Relaxed point defects in PdBeSe2 (P42/mmc)

Each is one defect in a periodic cell, named by the atoms that it adds and removes. Nearby atoms may have rearranged, and its site needn't be the most stable one. Unless it was free, the lattice is the bulk crystal's, which may come from another functional.

One Se vacancy (Be16Pd16Se31, net moment 0.7 μB), relaxed in r2SCAN:
63
Lattice="7.3653 7.3653 0 0 14.7307 0 14.7307 14.7307 11.4697" pbc="T T T"
Se 3.683 5.524 1.618
Se 3.667 9.207 1.611
Se 7.365 12.844 1.612
Se 3.683 12.889 1.618
Se 3.698 16.572 1.611
Se 7.365 16.572 1.612
Se 7.365 20.3 1.612
Be 5.53 12.911 2.827
Be 9.201 12.911 2.827
Be 5.53 20.233 2.827
Be 9.201 20.233 2.827
Be 5.551 16.572 2.86
Be 9.18 16.572 2.86
Be 5.099 9.207 3.197
Be 9.632 23.937 3.197
Se 5.549 7.334 4.104
Se 5.549 11.079 4.104
Se 9.182 11.079 4.104
Se 5.524 14.729 4.093
Se 9.206 14.729 4.093
Se 5.524 18.415 4.093
Se 9.206 18.415 4.093
Se 9.182 22.065 4.104
Pd 11.048 11.051 5.73
Pd 7.365 14.726 5.726
Pd 11.048 14.727 5.73
Pd 7.365 18.418 5.726
Pd 11.048 18.417 5.73
Pd 11.048 22.093 5.73
Pd 14.731 14.743 5.761
Pd 14.731 18.401 5.761
Se 12.881 14.733 7.372
Se 12.881 18.411 7.372
Se 16.58 18.411 7.372
Se 12.89 22.096 7.357
Se 16.571 22.096 7.357
Se 12.89 25.779 7.357
Se 16.571 25.779 7.357
Se 16.58 29.464 7.372
Be 12.886 12.888 8.594
Be 12.894 16.572 8.605
Be 16.567 16.572 8.605
Be 12.886 20.256 8.594
Be 16.575 20.256 8.594
Be 12.886 23.937 8.596
Be 16.575 23.937 8.596
Be 16.575 27.619 8.594
Se 14.731 16.572 9.84
Se 14.731 20.258 9.821
Se 18.413 20.255 9.829
Se 14.731 23.937 9.833
Se 18.416 23.937 9.825
Se 14.731 27.617 9.821
Se 18.413 27.62 9.829
Se 18.41 31.303 9.825
Pd 14.731 14.77 11.409
Pd 14.731 18.374 11.409
Pd 18.395 18.419 11.459
Pd 14.731 22.079 11.459
Pd 18.432 22.09 11.459
Pd 14.731 25.796 11.459
Pd 18.432 25.784 11.459
Pd 18.395 29.456 11.459
